Relaxed surfaces of Cu2CdSnTe3Se (Cm)

Miller indices refer to the conventional cell with roughly a = 8.8 Å, b = 8.8 Å, c = 7.5 Å, beta = 125.4°. A slab's termination, or an adsorbate's site, needn't be the most stable one. Unless it was free, the lattice is the bulk crystal's, which may come from another functional.

A (001) slab (3 Cd, 6 Cu, 3 Se, 3 Sn and 9 Te atoms), relaxed in r2SCAN+rVV10 with the first 14 atoms held:
24
Lattice="6.1189 0 0 0.0114 6.1188 0 0 0 32.5019" pbc="T T F"
Te 3.033 0.013 11.861
Te 6.111 3.086 11.861
Cu 1.592 1.625 13.231
Cu 4.503 4.53 13.231
Te 6.042 0.077 14.452
Se 3.046 3.079 14.501
Sn 4.476 1.646 16.148
Cd 1.546 4.581 16.118
Te 3.02 0.053 17.901
Te 6.072 3.099 17.901
Cu 1.411 1.497 19.271
Cu 4.63 4.711 19.271
Se 6.073 0.046 20.542
Te 2.961 3.164 20.493
Te 3.054 3.249 8.318
Cu 1.391 1.495 8.417
Se 5.997 5.965 8.499
Cd 4.577 1.548 10.038
Sn 1.447 4.679 10.109
Cd 4.582 1.56 22.197
Sn 1.398 4.729 22.185
Cu 1.404 1.675 23.961
Te 5.845 3.398 23.969
Te 3.078 6.052 23.97

A (021) slab (3 Cd, 6 Cu, 3 Se, 3 Sn and 9 Te atoms), relaxed in r2SCAN+rVV10 with the first 8 atoms held:
24
Lattice="7.4328 0 0 -0.0439 8.6452 0 0 0 22.556" pbc="T T F"
Se 5.926 4.326 10.738
Te 5.864 8.566 10.71
Te 2.534 2.146 10.952
Te 2.502 6.469 10.967
Cd 7.25 2.21 11.68
Cu 3.695 4.316 11.669
Sn 7.254 6.357 11.698
Cu 3.546 8.638 11.846
Te 0.987 4.27 7.166
Se 1.096 0.043 7.308
Te 5.088 2.157 7.336
Te 5.145 6.488 7.313
Cu 6.268 0.003 8.149
Sn 2.409 2.087 8.148
Cd 2.454 6.535 8.068
Cu 6.087 4.334 8.305
Se 3.421 0.152 14.244
Te 3.407 4.09 14.247
Te 7.142 2.059 14.536
Cd 4.55 6.541 14.54
Cu 1.129 0.016 14.558
Cu 0.952 4.195 14.621
Te 7.332 6.454 14.558
Sn 4.573 1.988 15.871

A (221) slab (5 Cd, 10 Cu, 5 Se, 5 Sn and 15 Te atoms), relaxed in r2SCAN+rVV10 with the first 8 atoms held:
40
Lattice="6.1189 0 0 0.0763 17.1584 0 0 0 23.2802" pbc="T T F"
Te 6.138 5.447 11.498
Te 0.07 14.036 11.507
Sn 4.681 3.082 11.621
Cu 4.538 7.45 11.554
Cd 4.595 11.728 11.731
Cu 4.731 16.138 11.663
Se 6.111 0.905 11.782
Te 0.089 9.408 11.776
Te 0.349 4.99 7.048
Te 0.16 0.958 7.126
Se 0.2 13.535 7.135
Te 0.093 9.546 7.215
Cu 5.166 3.034 7.91
Cd 5.06 7.087 8.029
Cu 5.137 11.708 7.971
Sn 5.41 15.698 8.049
Cu 1.292 13.905 9.242
Te 3.122 3.393 9.342
Cu 1.431 5.404 9.321
Te 3.067 11.927 9.357
Sn 1.687 9.508 9.458
Cd 1.563 1.097 9.595
Te 3.144 15.77 9.626
Se 3.002 7.272 9.676
Te 3.064 16.261 13.645
Te 3.078 7.659 13.677
Cd 1.616 5.196 13.819
Sn 1.749 13.807 13.769
Cu 1.198 1.004 13.905
Te 3.118 2.855 13.922
Se 3.032 11.539 13.88
Cu 1.433 9.649 13.975
Cu 4.943 11.786 15.188
Cu 5.16 3.297 15.345
Sn 5.266 7.542 15.328
Cd 5.294 16.387 15.343
Se 0.064 5.275 16.015
Te 0.124 13.803 16
Te 0.159 9.906 16.187
Te 0.383 1.417 16.283

A (31-1) slab (4 Cd, 8 Cu, 4 Se, 4 Sn and 12 Te atoms), relaxed in r2SCAN+rVV10 with the first 12 atoms held:
32
Lattice="7.4328 0 0 -0.1592 11.3949 0 0 0 24.8095" pbc="T T F"
Cu 1.15 11.318 10.651
Se 3.381 10.459 11.009
Cd 2.319 4.023 11.365
Te 5.036 3.325 11.58
Cu 3.546 8.226 11.918
Te 5.864 7.145 12.279
Sn 4.868 0.717 12.531
Te 0.116 0.082 12.909
Cu 6.196 4.805 13.321
Se 0.995 3.946 13.679
Cd 7.206 8.905 14.035
Te 2.49 8.207 14.25
Te 5.054 1.694 7.302
Sn 2.978 3.474 7.828
Se 6.26 5.529 8.119
Cu 4.055 5.67 8.668
Te 0.093 9.794 8.811
Cu 5.999 3.32 9.131
Cd 5.046 10.994 9.053
Te 1.038 2.277 9.55
Sn 7.164 7.231 9.814
Te 2.449 6.636 10.28
Cu 1.034 1.765 14.732
Te 3.56 0.538 15.011
Sn 2.287 5.589 15.154
Cu 4.277 9.528 15.448
Te 4.94 4.952 15.58
Cd 5.553 2.24 15.919
Se 6.26 8.937 16.467
Cu 6.531 6.644 16.588
Te 0.535 2.299 17.21
Te 0.869 5.161 17.547

A (15-2) slab (7 Cd, 14 Cu, 7 Se, 7 Sn and 21 Te atoms), relaxed in r2SCAN+rVV10 with the first 22 atoms held:
56
Lattice="11.3725 0 0 -4.7374 12.7127 0 0 0 25.0488" pbc="T T F"
Te 3.962 9.029 10.54
Cu 7.34 5.023 10.568
Sn 3.185 6.361 10.799
Te 0.183 10.105 11.117
Cu -0.678 7.695 11.154
Se -4.051 11.758 11.356
Cd 6.574 9.209 11.602
Te 8.199 0.103 11.883
Te 3.87 1.746 12.104
Cu 2.511 10.453 12.133
Sn -1.644 11.79 12.364
Cu 10.603 0.411 12.718
Te 0.091 2.821 12.682
Se 7.23 4.475 12.92
Cd 6.482 1.925 13.166
Te 3.37 5.532 13.447
Cu 2.419 3.169 13.697
Te -0.959 7.175 13.668
Sn 9.637 4.507 13.928
Te 6.635 8.251 14.246
Cu 5.773 5.841 14.282
Se 2.401 9.904 14.485
Te 1.577 9.464 6.787
Te -2.499 10.978 7.496
Sn -1.793 8.302 7.906
Te 5.002 12.009 7.894
Se 5.636 1.067 8.29
Cu 3.442 10.051 8.305
Cu 0.784 7.777 8.372
Cd 0.176 11.276 8.418
Te 1.835 1.859 8.483
Te 8.771 3.658 8.927
Cu -4.065 12.355 9.027
Sn 8.015 1.01 9.226
Te 4.985 4.745 9.445
Cu 4.071 2.352 9.608
Cd 0.01 3.383 9.875
Se 0.733 6.127 9.975
Te 8.262 7.4 10.258
Cd 1.627 7.327 14.845
Te -1.609 10.97 15.073
Te 5.537 12.414 15.194
Cu -2.428 8.421 15.343
Cu 0.864 11.473 15.258
Cd 1.514 0.491 15.658
Te 6.212 1.121 15.874
Sn 4.699 9.703 15.941
Cu 8.671 1.436 15.973
Se 2.317 2.916 16.1
Te 9.647 3.665 16.599
Cu 0.687 4.496 16.726
Te 5.314 5.579 16.819
Cd 8.02 5.957 17.022
Te 0.797 6.838 17.52
Se -1.657 7.862 17.538
Sn 4.619 2.879 17.6

A (22-3) slab (5 Cd, 10 Cu, 5 Se, 5 Sn and 15 Te atoms), relaxed in r2SCAN+rVV10 with the first 8 atoms held:
40
Lattice="6.1189 0 0 0.0305 17.2346 0 0 0 23.2999" pbc="T T F"
Te 3.146 15.95 11.479
Sn 4.681 1.023 11.589
Se 3.073 7.326 11.555
Cu 4.527 5.398 11.668
Cd 4.572 9.53 11.655
Te 3.086 3.288 11.821
Te 3.088 11.915 11.812
Cu 4.697 13.905 11.776
Te 2.788 16.506 7.013
Te 2.961 7.88 7.069
Te 3.09 3.064 7.27
Se 3.06 11.81 7.43
Cd 3.983 14.257 7.936
Cu 4.2 9.838 8.03
Cu 4.236 0.985 8.083
Sn 3.833 5.575 8.197
Cu 1.743 16.117 9.295
Cu 1.886 7.369 9.376
Te 0.133 9.387 9.375
Se 0.013 0.719 9.458
Cd 1.403 2.957 9.522
Sn 1.542 11.788 9.482
Te 0.056 5.506 9.656
Te 0.085 14.145 9.667
Te 0.124 5.084 13.627
Sn 1.568 7.457 13.734
Se 0.133 13.776 13.65
Cd 1.518 16.127 13.792
Te 0.09 9.814 13.925
Cu 1.651 11.884 13.934
Te 0.003 1.241 13.966
Cu 1.832 3.126 14.07
Sn 4.242 13.856 15.211
Cu 4.006 1.12 15.35
Cu 4.201 9.52 15.349
Cd 4.094 4.931 15.423
Te 3.008 7.449 16.09
Te 3.024 11.601 16.088
Te 3.125 16.164 16.147
Se 2.807 2.896 16.208

A (130) slab (4 Cd, 8 Cu, 4 Se, 4 Sn and 12 Te atoms), relaxed in r2SCAN+rVV10 with the first 13 atoms held:
32
Lattice="7.406 0 0 0.0967 11.4294 0 0 0 24.7449" pbc="T T F"
Cu 5.015 7.311 10.323
Te 3.462 2.551 10.596
Cd 6.141 3.382 10.936
Te 5.146 9.718 11.181
Cu 0.11 10.656 11.457
Se 6.05 5.849 11.946
Sn 1.159 6.496 12.211
Te 0.144 1.545 12.534
Cu 2.514 2.407 12.995
Te 1.057 9.077 13.268
Cd 3.736 9.907 13.608
Te 2.645 4.815 13.853
Cu 5.015 5.752 14.129
Te 5.277 10.721 7.243
Te 5.724 7.917 7.764
Cu 6.902 0.792 8.277
Te 7.047 3.292 8.28
Cd 0.783 8.251 8.887
Se 1.215 10.805 9.308
Cu 1.757 3.945 9.381
Sn 3.738 11.405 9.535
Te 2.589 6.35 9.791
Se 3.65 0.989 14.544
Sn 6.193 1.628 14.961
Te 5.077 8.053 15.306
Cu 0.118 9.009 15.735
Cd 0.851 5.484 15.859
Te 5.825 4.178 16.021
Cu 2.202 0.074 16.09
Te 7.373 11.353 16.845
Sn 3.063 9.16 16.997
Se 1.091 7.527 17.396

A (010) slab (3 Cd, 6 Cu, 3 Se, 3 Sn and 9 Te atoms), relaxed in r2SCAN+rVV10 with the first 8 atoms held:
24
Lattice="7.406 0 0 -2.4042 7.0514 0 0 0 25.3158" pbc="T T F"
Cd 3.64 0.129 11.521
Se 3.549 2.795 11.521
Sn 6.064 3.493 11.521
Te -1.444 6.282 11.521
Cu 2.514 3.532 13.577
Te 0.144 2.56 13.677
Te 2.645 6.085 13.695
Cu 0.013 0.006 13.795
Sn 1.193 6.937 6.851
Te 3.272 2.738 7.135
Se -1.398 6.461 7.213
Cd 5.665 3.961 7.724
Te 0.123 2.561 9.328
Te 2.543 6.119 9.28
Cu 4.942 7.026 9.269
Cu 2.527 3.554 9.457
Te 3.589 2.761 15.755
Se -1.278 6.229 15.767
Sn 1.213 7.019 15.924
Cd -1.064 3.533 16.106
Cu 7.069 0.136 17.345
Cu 1.974 3.626 17.474
Te 2.547 6.037 18.128
Te 0.008 2.429 18.375

A (010) slab (3 Cd, 6 Cu, 3 Se, 3 Sn and 9 Te atoms), relaxed in r2SCAN+rVV10 with the first 8 atoms held:
24
Lattice="7.406 0 0 -2.4042 7.0514 0 0 0 25.3158" pbc="T T F"
Cd 3.64 0.129 11.521
Se 3.549 2.795 11.521
Sn 6.064 3.493 11.521
Te -1.444 6.282 11.521
Cu 2.514 3.532 13.577
Te 0.144 2.56 13.677
Te 2.645 6.085 13.695
Cu 0.013 0.006 13.795
Sn 1.199 6.936 6.857
Te 3.28 2.736 7.134
Se -1.392 6.459 7.208
Cd 5.675 3.957 7.71
Te 0.125 2.564 9.328
Te 2.554 6.118 9.286
Cu 4.951 7.03 9.263
Cu 2.529 3.555 9.453
Te 3.588 2.759 15.754
Se -1.288 6.213 15.767
Sn 1.202 7.014 15.919
Cd -1.066 3.516 16.114
Cu 7.112 0.197 17.334
Cu 2.044 3.732 17.48
Te 2.575 6.111 18.126
Te 0.109 2.453 18.349

A (15-2) slab (7 Cd, 14 Cu, 7 Se, 7 Sn and 21 Te atoms), relaxed in r2SCAN+rVV10 with the first 21 atoms held:
56
Lattice="11.3725 0 0 -4.7374 12.7127 0 0 0 25.1282" pbc="T T F"
Cd 1.653 7.355 10.564
Te -1.459 10.962 10.846
Cu -2.41 8.599 11.096
Te 5.584 12.604 11.067
Sn 4.808 9.936 11.327
Te 6.543 0.967 11.644
Cu 0.944 11.27 11.681
Se 2.309 2.621 11.883
Cd 1.561 0.072 12.129
Te 9.822 3.678 12.41
Te 5.493 5.321 12.631
Cu 8.87 1.315 12.66
Sn 4.716 2.653 12.891
Cu 0.853 3.987 13.245
Te 1.714 6.397 13.209
Se -2.52 8.05 13.447
Cd 8.105 5.501 13.693
Te 4.992 9.108 13.974
Cu 4.041 6.745 14.224
Te 0.663 10.75 14.195
Sn -0.113 8.082 14.455
Te 8.394 0.569 7.276
Se -3.723 12.229 7.34
Te 3.99 2.241 8.084
Sn -1.223 12.21 8.176
Te 0.123 3.068 8.355
Cu 10.591 0.682 8.604
Se 7.308 4.6 8.77
Cd 7.409 10.217 8.781
Cu 3.03 11.519 8.794
Te 3.31 5.648 8.917
Cd 6.706 2.02 8.953
Te -0.952 7.281 9.455
Cu 2.322 3.433 9.621
Sn -1.702 4.621 9.773
Cu 5.563 5.554 10.075
Te 6.521 8.069 10.114
Se 2.396 9.947 10.328
Te -3.366 11.884 14.811
Cu 7.371 9.356 14.873
Se 8.802 0.666 14.979
Cu -0.968 12.418 15.084
Cd 3.245 10.85 15.392
Te 4.919 1.864 15.616
Cu 7.425 2.386 15.739
Te 0.409 3.329 15.722
Cd 3.023 3.82 16.204
Te 8.081 4.713 16.42
Se 3.977 6.162 16.533
Sn 10.962 0.649 16.601
Cu -0.842 5.334 16.608
Te 0.063 7.601 17.169
Cu 2.576 7.968 17.161
Te 6.739 8.958 17.359
Te 4.079 9.827 17.912
Sn 6.163 6.194 18.091

A (15-2) slab (7 Cd, 14 Cu, 7 Se, 7 Sn and 21 Te atoms), relaxed in r2SCAN+rVV10 with the first 21 atoms held:
56
Lattice="11.3725 0 0 -4.7374 12.7127 0 0 0 25.1282" pbc="T T F"
Cd 1.653 7.355 10.564
Te -1.459 10.962 10.846
Cu -2.41 8.599 11.096
Te 5.584 12.604 11.067
Sn 4.808 9.936 11.327
Te 6.543 0.967 11.644
Cu 0.944 11.27 11.681
Se 2.309 2.621 11.883
Cd 1.561 0.072 12.129
Te 9.822 3.678 12.41
Te 5.493 5.321 12.631
Cu 8.87 1.315 12.66
Sn 4.716 2.653 12.891
Cu 0.853 3.987 13.245
Te 1.714 6.397 13.209
Se -2.52 8.05 13.447
Cd 8.105 5.501 13.693
Te 4.992 9.108 13.974
Cu 4.041 6.745 14.224
Te 0.663 10.75 14.195
Sn -0.113 8.082 14.455
Te 8.435 0.565 7.304
Se -3.697 12.17 7.332
Te 3.996 2.199 8.062
Sn -1.164 12.158 8.121
Te 0.146 3.049 8.357
Cu 10.661 0.645 8.594
Se 7.319 4.584 8.776
Cu 3.011 11.519 8.798
Cd 6.694 2.009 8.948
Te 3.31 5.669 8.949
Cd 7.532 10.199 8.853
Te -0.954 7.277 9.457
Cu 2.354 3.423 9.611
Sn -1.689 4.611 9.766
Cu 5.576 5.551 10.071
Te 6.511 8.058 10.124
Se 2.392 9.946 10.336
Te -3.37 11.885 14.817
Cu 7.369 9.355 14.874
Se 8.805 0.665 14.979
Cu -0.975 12.41 15.089
Cd 3.245 10.85 15.392
Te 4.926 1.854 15.613
Cu 7.429 2.385 15.743
Te 0.418 3.324 15.722
Cd 3.032 3.804 16.211
Te 8.075 4.715 16.422
Se 3.978 6.155 16.527
Sn 10.958 0.648 16.605
Cu -0.846 5.322 16.61
Te 0.06 7.59 17.17
Cu 2.571 7.952 17.164
Te 6.733 8.959 17.359
Te 4.07 9.816 17.916
Sn 6.161 6.193 18.094

A (100) slab (3 Cd, 6 Cu, 3 Se, 3 Sn and 9 Te atoms), relaxed in r2SCAN+rVV10 with the first 8 atoms held:
24
Lattice="7.406 0 0 0 8.6615 0 0 0 22.5261" pbc="T T F"
Te 0.144 2.174 10.716
Te 0.144 6.487 10.716
Te 3.462 0 10.913
Se 3.549 4.331 10.951
Sn 6.064 4.331 11.65
Cu 2.514 2.274 11.688
Cu 2.514 6.387 11.688
Cd 6.141 0 11.81
Te 4.973 2.141 7.129
Te 4.973 6.521 7.129
Te 0.888 4.331 7.394
Se 0.999 0 7.457
Sn 3.515 0 8.107
Cu 7.376 2.065 8.134
Cu 7.376 6.596 8.134
Cd 3.557 4.331 8.216
Te 2.661 1.949 14.258
Te 2.661 6.713 14.258
Se 6.301 0 14.484
Cd 1.425 4.331 14.536
Te 6.062 4.331 14.503
Cu 5.128 1.997 14.59
Cu 5.128 6.664 14.59
Sn 1.222 0 15.835

A (10-1) slab (3 Cd, 6 Cu, 3 Se, 3 Sn and 9 Te atoms), relaxed in r2SCAN+rVV10 with the first 8 atoms held:
24
Lattice="7.45 0 0 0 8.6615 0 0 0 22.4955" pbc="T T F"
Sn 6.1 4.331 10.695
Cd 5.973 0 10.819
Cu 2.388 2.056 10.852
Cu 2.388 6.605 10.852
Te 3.428 4.331 11.499
Se 3.42 0 11.594
Te 0.014 2.174 11.801
Te 0.014 6.487 11.801
Sn 1.319 0 6.589
Cu 5.035 2.206 7.922
Cu 5.035 6.456 7.922
Te 6.207 0 7.952
Cd 1.223 4.331 7.986
Se 6.037 4.331 8.031
Te 2.566 1.985 8.27
Te 2.566 6.677 8.27
Sn 3.506 0 14.226
Cu 7.271 2.29 14.372
Cd 3.289 4.331 14.396
Cu 7.271 6.371 14.372
Te 0.841 0 15.047
Se 0.767 4.331 15.07
Te 4.857 2.154 15.315
Te 4.857 6.508 15.315

A (31-3) slab (10 Cd, 20 Cu, 10 Se, 10 Sn and 30 Te atoms), relaxed in r2SCAN+rVV10 with the first 30 atoms held:
80
Lattice="13.6924 0 0 2.7531 14.6434 0 0 0 25.6918" pbc="T T F"
Se 5.477 0.497 10.698
Se 6.854 7.818 10.698
Sn 2.019 6 10.958
Sn 3.396 13.322 10.958
Te 4.096 4.222 11.464
Te 5.473 11.544 11.464
Te 1.342 1.266 11.734
Cu 12.903 2.724 11.702
Te 2.719 8.588 11.734
Cu 14.28 10.046 11.702
Cd 11.658 6.892 12.206
Cd 13.034 14.214 12.206
Te 13.697 4.991 12.587
Te 15.073 12.313 12.587
Cu 9.001 3.458 12.773
Cu 10.377 10.78 12.773
Se 10.951 2.042 12.954
Se 12.328 9.363 12.954
Sn 6.116 0.223 13.214
Sn 7.493 7.545 13.214
Te 9.57 5.767 13.72
Te 10.947 13.089 13.72
Te 6.816 2.811 13.99
Cu 4.684 4.27 13.958
Te 8.193 10.133 13.99
Cu 6.061 11.591 13.958
Cd 2.063 1.115 14.462
Cd 3.439 8.437 14.462
Te 5.478 6.536 14.843
Te 6.855 13.858 14.843
Te 6.351 12.106 7.308
Te 3.237 1.705 7.797
Te 4.927 9.7 7.794
Cu 4.966 14.082 7.936
Sn 10.221 4.38 8.146
Sn 11.519 11.611 8.192
Cd 1.214 3.411 8.39
Cd 2.488 10.775 8.431
Se 1.479 6.091 8.46
Se 2.717 13.484 8.459
Cu 11.842 0.276 8.905
Cu 13.294 7.422 8.909
Te 12.326 2.71 9.193
Te 13.679 9.923 9.193
Te 10.906 6.898 9.447
Te 12.291 14.141 9.444
Cd 7.535 12.648 9.82
Cu 7.644 1.035 9.997
Cu 9.031 8.463 10.022
Te 8.463 3.402 10.233
Cu 3.461 1.925 10.334
Cu 4.784 9.355 10.333
Te 9.706 10.868 10.3
Cd 6.471 5.241 10.487
Cu 15.738 12.184 15.048
Cu 14.483 5.02 15.054
Se 4.107 10.941 15.179
Se 2.776 3.578 15.261
Sn 11.47 1.928 15.527
Sn 12.982 9.099 15.497
Te 16.265 14.626 15.77
Te 1.39 7.346 16.025
Cu 10.218 5.801 16.215
Cu 11.552 13.106 16.215
Te 12.365 4.39 16.369
Te 13.668 11.625 16.399
Cd 7.536 2.784 16.758
Cd 9.029 10.111 16.756
Cu 6.915 6.829 16.912
Te 9.537 0.791 17.109
Te 10.989 8.1 17.117
Cu 7.832 13.986 17.25
Se 8.361 5.147 17.489
Se 9.656 12.528 17.458
Cu 1.492 0.097 17.56
Sn 2.88 2.276 17.592
Sn 4.908 10.776 17.659
Te 5.475 1.648 18.337
Te 6.865 8.921 18.266
Te 5.779 13.194 18.695

A (13-2) slab (5 Cd, 10 Cu, 5 Se, 5 Sn and 15 Te atoms), relaxed in r2SCAN+rVV10 with the first 16 atoms held:
40
Lattice="7.4328 0 0 2.4574 13.4493 0 0 0 25.2515" pbc="T T F"
Te 5.047 1.829 10.598
Cu 8.698 13.017 10.712
Te 0.977 3.921 10.898
Sn 2.367 1.53 11.274
Te 5.036 6.005 11.715
Cu 6.091 3.693 12.014
Se 8.427 8.164 12.079
Cd 2.319 5.876 12.434
Te 5.003 10.173 12.86
Cu 6.196 7.912 12.975
Te 8.366 12.264 13.161
Sn 2.323 9.874 13.537
Te 2.534 0.9 13.977
Se 5.926 3.059 14.341
Cu 6.047 12.037 14.277
Cd 7.25 0.77 14.697
Te 7.737 3.052 6.768
Se 3.567 5.049 7.685
Cd 5.392 3.24 8.141
Te 7.575 7.066 8.248
Cu 0.746 1.301 8.375
Cu 1.283 4.762 8.456
Te 3.453 9.108 8.608
Sn 4.909 6.79 9.021
Te 7.698 11.225 9.154
Cu 8.574 8.899 9.762
Se 3.54 13.149 9.963
Cd 5.136 10.817 10.05
Te 2.326 4.957 15.133
Cu 3.733 2.701 15.41
Te 5.895 6.946 15.394
Cu 3.416 7.104 15.795
Cd 7.081 9.24 16.185
Sn 7.136 4.443 16.332
Te 2.419 9.382 16.342
Se 5.726 11.39 16.669
Sn 4.744 0.116 16.755
Cu 3.397 11.689 16.816
Te 0.32 0.541 17.508
Te 2.908 1.916 17.81

A (40-3) slab (6 Cd, 12 Cu, 6 Se, 6 Sn and 18 Te atoms), relaxed in r2SCAN+rVV10 with the first 18 atoms held:
48
Lattice="8.6615 0 0 -4.3307 12.8569 0 0 0 26.1307" pbc="T T F"
Se 0 5.408 10.817
Sn 4.331 0.573 11.252
Cd 0 0.485 11.406
Te 2.174 2.187 11.944
Te 6.487 2.187 11.944
Cu -2.274 9.902 12.415
Cu 2.274 9.902 12.415
Te 0 11.078 12.754
Se 4.331 11.097 12.848
Sn 0 6.262 13.283
Cd 4.331 6.174 13.437
Te -2.156 7.876 13.975
Te 2.156 7.876 13.975
Cu 2.274 2.734 14.446
Cu 6.387 2.734 14.446
Te 0 3.91 14.785
Se 4.331 3.929 14.879
Sn 4.331 11.952 15.314
Sn 0 2.226 6.861
Te 2.03 3.978 7.813
Te 6.632 3.978 7.813
Cd 4.331 2.508 8.056
Te 4.331 12.771 8.625
Sn 4.331 7.61 8.686
Se 0 12.751 8.72
Cu -2.099 11.665 8.932
Cu 2.099 11.665 8.932
Cd 0 7.888 9.947
Te -2.32 9.346 9.886
Te 2.32 9.346 9.886
Cu 2.111 4.241 10.361
Cu 6.551 4.241 10.361
Te 4.331 5.528 10.714
Cd 0 11.531 15.585
Te 2.26 0.635 15.884
Te 6.401 0.635 15.884
Cu -2.072 8.44 16.485
Cu 2.072 8.44 16.485
Te 4.331 9.652 16.864
Se 0 9.448 17.031
Sn 4.331 4.822 17.36
Cd 0 4.69 17.578
Cu 2.063 1.856 18.052
Cu 6.599 1.856 18.052
Te 2.191 6.398 18.067
Te 6.471 6.398 18.067
Se 0 2.392 18.842
Te 4.331 2.502 18.89

A (40-1) slab (6 Cd, 12 Cu, 6 Se, 6 Sn and 18 Te atoms), relaxed in r2SCAN+rVV10 with the first 18 atoms held:
48
Lattice="8.6615 0 0 -4.3307 12.806 0 0 0 26.1755" pbc="T T F"
Cd 0 9.15 10.83
Te 4.331 1.135 11.268
Se 0 1.209 11.329
Cu 2.056 0.011 11.752
Cu 6.605 0.011 11.752
Te 2.156 5.12 12.204
Te 6.505 5.12 12.204
Sn 0 3.434 12.693
Cd 4.331 3.464 12.869
Te 4.331 8.255 13.307
Se 0 8.329 13.368
Cu -2.056 7.131 13.791
Cu 2.056 7.131 13.791
Te -2.156 12.24 14.243
Te 2.156 12.24 14.243
Sn 0 10.554 14.732
Cd 4.331 10.583 14.908
Te 0 2.569 15.346
Te 4.331 12.456 7.121
Se 0 12.72 7.324
Cu -2.096 12.014 8.044
Cu 2.096 12.014 8.044
Te 2.156 3.705 8.057
Te 6.506 3.705 8.057
Sn 4.331 2.136 8.647
Cd 0 1.979 8.698
Se 4.331 6.817 9.244
Te 0 6.858 9.273
Cu 2.238 5.709 9.696
Cu 6.424 5.709 9.696
Te -2.202 10.78 10.223
Te 2.202 10.78 10.223
Sn 4.331 8.977 10.591
Se 4.331 2.719 15.397
Cu 2.313 1.458 15.871
Cu 6.348 1.458 15.871
Cd 0 5.21 16.222
Te 2.37 6.544 16.296
Te 6.291 6.544 16.296
Cu -2.323 8.874 17.233
Cu 2.323 8.874 17.233
Sn 4.331 4.6 17.327
Te 0 9.881 17.463
Se 4.331 10.036 17.49
Cd 0 12.643 18.075
Te 1.997 1.218 18.403
Te 6.664 1.218 18.403
Sn 4.331 12.13 19.272

A (011) slab (5 Cd, 10 Cu, 5 Se, 5 Sn and 15 Te atoms), relaxed in r2SCAN+rVV10 with the first 16 atoms held:
40
Lattice="8.6453 0 0 -4.2849 10.5598 0 0 0 25.885" pbc="T T F"
Cd 2.15 8.663 11.034
Sn -1.997 8.681 11.059
Te 2.189 0.892 11.263
Te 6.512 0.907 11.253
Te 0.109 4.158 12.145
Se 4.35 4.186 12.185
Cu 4.348 1.773 12.319
Cu 0.025 1.594 12.444
Sn 2.325 5.129 13.536
Cd 6.472 5.111 13.511
Te -2.096 7.915 13.73
Te 2.227 7.9 13.74
Te 4.432 0.606 14.622
Se 0.027 0.634 14.663
Cu 4.386 8.78 14.796
Cu 0.063 8.602 14.921
Te 4.431 0.688 7.133
Se -0.003 0.885 7.236
Te 2.235 4.602 8.436
Cu 4.366 9.504 8.355
Cd 2.187 1.838 8.54
Te 6.509 4.47 8.547
Cu 0.123 9.255 8.493
Sn 6.595 1.727 8.564
Cu 0.084 4.966 9.712
Te 4.441 7.534 9.756
Cu 4.325 4.819 9.855
Se 0.024 7.493 9.891
Sn 6.649 1.518 16.075
Cd 2.152 1.19 16.215
Te 2.231 4.148 16.164
Te 6.634 4.313 16.234
Cu 4.385 5.284 16.647
Cu 0.174 5.485 16.641
Se -0.059 7.727 17.145
Te 4.572 7.702 17.136
Cd 2.166 8.824 17.839
Te 6.611 0.839 18.72
Te 2.211 0.627 18.875
Sn -1.948 8.37 19.062

A (131) slab (5 Cd, 10 Cu, 5 Se, 5 Sn and 15 Te atoms), relaxed in r2SCAN+rVV10 with the first 14 atoms held:
40
Lattice="7.4328 0 0 -2.5892 13.4245 0 0 0 25.4865" pbc="T T F"
Te 5.003 10.681 10.699
Cd 4.864 1.677 11.16
Te 0.933 12.638 11.497
Cu 1.309 3.706 11.723
Te 0.148 1.424 11.846
Sn 4.868 5.683 12.23
Se 3.54 3.471 12.624
Cu 1.16 7.924 12.685
Te 0.116 5.6 12.965
Cd 4.82 10.019 13.427
Te 3.478 7.556 13.763
Cu 1.265 12.049 13.99
Te 0.104 9.767 14.113
Sn -0.02 0.601 14.497
Sn 2.214 2.249 7.103
Te 2.121 11.559 7.23
Cu 3.662 13.421 7.831
Se 1.124 0.074 8.09
Te 4.911 2.118 8.355
Cu 6.099 4.219 8.869
Te 1.139 4.059 9.169
Cd 2.287 6.511 9.427
Te 5.072 6.43 9.475
Sn 2.331 10.874 9.82
Cu -1.242 8.599 10.06
Se 1.073 8.598 10.359
Cu -1.354 13.053 10.39
Se 3.492 11.775 14.916
Cu 3.93 3.205 14.979
Te 2.754 0.806 15.078
Cd 0.225 4.712 15.711
Te 6.064 2.388 16.117
Cu 3.826 6.784 16.213
Cd 0.02 11.968 16.515
Sn 0.043 8.517 16.696
Te 2.769 4.537 16.769
Cu 4.029 10.424 16.755
Se 6.067 6.448 16.996
Te 2.647 8.544 17.662
Te -1.332 10.437 18.245

A (40-3) slab (6 Cd, 12 Cu, 6 Se, 6 Sn and 18 Te atoms), relaxed in r2SCAN+rVV10 with the first 20 atoms held:
48
Lattice="8.6615 0 0 -4.3307 12.8569 0 0 0 26.0944" pbc="T T F"
Te 2.156 3.665 10.781
Te 6.505 3.665 10.781
Cu -2.056 11.38 11.252
Cu 2.056 11.38 11.252
Te 4.331 12.557 11.591
Se 0 12.575 11.685
Sn 4.331 7.741 12.119
Cd 0 7.652 12.274
Te -2.174 9.355 12.812
Te 2.174 9.355 12.812
Cu 2.056 4.213 13.283
Cu 6.605 4.213 13.283
Te 4.331 5.389 13.622
Se 0 5.408 13.716
Sn 4.331 0.573 14.15
Cd 0 0.485 14.305
Te 2.174 2.187 14.843
Te 6.487 2.187 14.843
Cu -2.274 9.902 15.314
Cu 2.274 9.902 15.314
Te 4.331 1.314 7.35
Sn 0 9.182 7.413
Se 0 1.283 7.629
Cu 2.116 0.31 7.812
Cu 6.546 0.31 7.812
Te -1.978 10.828 8.728
Te 1.978 10.828 8.728
Cd 4.331 9.466 8.772
Te 0 7.086 9.457
Se 4.331 6.944 9.589
Cu 2.196 5.93 9.724
Cu 6.465 5.93 9.724
Cd 4.331 1.918 10.06
Sn 0 2.057 10.062
Te 0 11.081 15.665
Se 4.331 11.127 15.774
Sn 0 6.295 16.193
Cd 4.331 6.048 16.445
Te -2.174 7.861 16.888
Te 2.174 7.861 16.888
Cu 2.276 2.931 17.33
Cu 6.385 2.931 17.33
Te 0 4.06 17.826
Cd 0 12.769 17.897
Se 4.331 3.912 17.966
Sn 4.331 11.938 18.31
Te 2.022 0.914 18.965
Te 6.639 0.914 18.965
